Relaxed structures from a DFT study of a single Cu adatom on Ta(110) with Co in a quarter of its top layer

They can include metastable forms and reference structures, such as a clean host or a free molecule. Learned potentials proposed many of the starting structures, and made any amorphous part.

A clean slab (Co4Ta60, net moment 3.6 μB), relaxed in r2SCAN+rVV10 with the first 32 atoms held:
64
Lattice="11.4114 0 0 -3.8038 10.7588 0 0 0 22.5" pbc="T T F"
Ta 0 0 2
Ta 2.853 0 2
Ta 5.706 0 2
Ta 8.559 0 2
Ta -0.951 2.69 2
Ta 1.902 2.69 2
Ta 4.755 2.69 2
Ta 7.608 2.69 2
Ta -1.902 5.38 2
Ta 0.951 5.379 2
Ta 3.804 5.38 2
Ta 6.657 5.379 2
Ta -2.853 8.069 2
Ta 0 8.069 2
Ta 2.853 8.069 2
Ta 5.706 8.069 2
Ta 0.951 1.345 4.329
Ta 3.804 1.345 4.329
Ta 6.657 1.345 4.329
Ta 9.51 1.345 4.329
Ta 0 4.035 4.329
Ta 2.853 4.035 4.329
Ta 5.706 4.035 4.329
Ta 8.559 4.035 4.329
Ta -0.951 6.724 4.329
Ta 1.902 6.724 4.329
Ta 4.755 6.724 4.329
Ta 7.608 6.724 4.329
Ta -1.902 9.414 4.329
Ta 0.951 9.414 4.329
Ta 3.804 9.414 4.329
Ta 6.657 9.414 4.329
Ta 4.725 2.711 6.628
Ta 10.431 2.711 6.628
Ta 0.981 5.358 6.628
Ta 6.687 5.358 6.628
Ta 2.823 8.09 6.628
Ta 8.529 8.09 6.628
Ta -0.921 10.738 6.628
Ta 4.785 10.738 6.628
Ta 0.013 0.019 6.679
Ta 5.719 0.019 6.679
Ta 1.889 2.671 6.679
Ta 7.594 2.671 6.679
Ta -1.889 5.398 6.679
Ta 3.817 5.398 6.679
Ta -0.013 8.051 6.679
Ta 5.693 8.051 6.679
Co 0.951 1.345 8.622
Co 6.657 1.345 8.622
Co -0.951 6.724 8.622
Co 4.755 6.724 8.622
Ta 3.804 1.345 8.817
Ta 9.51 1.345 8.817
Ta 0 4.035 8.817
Ta 5.706 4.035 8.817
Ta 1.902 6.724 8.817
Ta 7.608 6.724 8.817
Ta -1.902 9.414 8.817
Ta 3.804 9.414 8.817
Ta 2.853 4.035 8.855
Ta 8.559 4.035 8.855
Ta 0.951 9.414 8.855
Ta 6.657 9.414 8.855

A clean slab (Co4Ta60), relaxed in PBEsol with the first 32 atoms held:
64
Lattice="11.3674 0 0 -3.7891 10.7173 0 0 0 22.4132" pbc="T T F"
Ta 0 0 1.992
Ta 2.842 0 1.992
Ta 5.684 0 1.992
Ta 8.526 0 1.992
Ta -0.947 2.679 1.992
Ta 1.895 2.679 1.992
Ta 4.736 2.679 1.992
Ta 7.578 2.679 1.992
Ta -1.895 5.359 1.992
Ta 0.947 5.359 1.992
Ta 3.789 5.359 1.992
Ta 6.631 5.359 1.992
Ta -2.842 8.038 1.992
Ta 0 8.038 1.992
Ta 2.842 8.038 1.992
Ta 5.684 8.038 1.992
Ta 0.947 1.34 4.313
Ta 3.789 1.34 4.313
Ta 6.631 1.34 4.313
Ta 9.473 1.34 4.313
Ta 0 4.019 4.313
Ta 2.842 4.019 4.313
Ta 5.684 4.019 4.313
Ta 8.525 4.019 4.313
Ta -0.947 6.698 4.313
Ta 1.895 6.698 4.313
Ta 4.736 6.698 4.313
Ta 7.578 6.698 4.313
Ta -1.895 9.378 4.313
Ta 0.947 9.378 4.313
Ta 3.789 9.378 4.313
Ta 6.631 9.378 4.313
Ta 0.02 0.028 6.647
Ta 5.704 0.028 6.647
Ta 1.875 2.651 6.647
Ta 4.703 2.703 6.609
Ta 7.558 2.651 6.647
Ta 10.386 2.703 6.609
Ta 0.981 5.335 6.609
Ta 6.665 5.335 6.609
Ta -1.875 5.387 6.647
Ta 3.809 5.387 6.647
Ta -0.02 8.01 6.647
Ta 5.664 8.01 6.647
Ta 2.808 8.062 6.609
Ta 8.492 8.062 6.609
Ta -0.914 10.693 6.609
Ta 4.77 10.693 6.609
Co 0.947 1.34 8.521
Co 6.631 1.34 8.521
Co -0.947 6.698 8.521
Co 4.736 6.698 8.521
Ta 3.789 1.34 8.788
Ta 9.473 1.34 8.788
Ta 0 4.019 8.788
Ta 2.842 4.019 8.79
Ta 5.684 4.019 8.788
Ta 8.525 4.019 8.79
Ta 1.895 6.698 8.788
Ta 7.578 6.698 8.788
Ta -1.895 9.378 8.788
Ta 0.947 9.378 8.79
Ta 3.789 9.378 8.788
Ta 6.631 9.378 8.79

A clean slab (Co4Ta60, net moment 1.3 μB), relaxed in RPBE with the first 32 atoms held:
64
Lattice="11.5673 0 0 -3.8558 10.9058 0 0 0 22.8073" pbc="T T F"
Ta 0 0 2.027
Ta 2.892 0 2.027
Ta 5.784 0 2.027
Ta 8.675 0 2.027
Ta -0.964 2.727 2.027
Ta 1.928 2.727 2.027
Ta 4.82 2.727 2.027
Ta 7.712 2.727 2.027
Ta -1.928 5.453 2.027
Ta 0.964 5.453 2.027
Ta 3.856 5.453 2.027
Ta 6.748 5.453 2.027
Ta -2.892 8.179 2.027
Ta 0 8.179 2.027
Ta 2.892 8.179 2.027
Ta 5.784 8.179 2.027
Ta 0.964 1.363 4.388
Ta 3.856 1.363 4.388
Ta 6.748 1.363 4.388
Ta 9.639 1.363 4.388
Ta 0 4.09 4.388
Ta 2.892 4.09 4.388
Ta 5.784 4.09 4.388
Ta 8.675 4.09 4.388
Ta -0.964 6.816 4.388
Ta 1.928 6.816 4.388
Ta 4.82 6.816 4.388
Ta 7.712 6.816 4.388
Ta -1.928 9.543 4.388
Ta 0.964 9.543 4.388
Ta 3.856 9.543 4.388
Ta 6.748 9.543 4.388
Ta 4.784 2.752 6.724
Ta 10.568 2.752 6.724
Ta 1 5.428 6.724
Ta 6.783 5.428 6.724
Ta 2.856 8.205 6.724
Ta 8.64 8.205 6.724
Ta -0.928 10.88 6.724
Ta 4.856 10.88 6.724
Ta 0.02 0.029 6.765
Ta 5.804 0.029 6.765
Ta 1.908 2.698 6.765
Ta 7.691 2.698 6.765
Ta -1.908 5.482 6.765
Ta 3.876 5.482 6.765
Ta -0.02 8.151 6.765
Ta 5.763 8.151 6.765
Co 0.964 1.363 8.685
Co 6.748 1.363 8.685
Co -0.964 6.816 8.685
Co 4.82 6.816 8.685
Ta 3.856 1.363 8.936
Ta 9.639 1.363 8.936
Ta 0 4.09 8.936
Ta 2.892 4.09 8.942
Ta 5.784 4.09 8.936
Ta 8.675 4.09 8.942
Ta 1.928 6.816 8.936
Ta 7.712 6.816 8.936
Ta -1.928 9.543 8.936
Ta 0.964 9.543 8.942
Ta 3.856 9.543 8.936
Ta 6.748 9.543 8.942
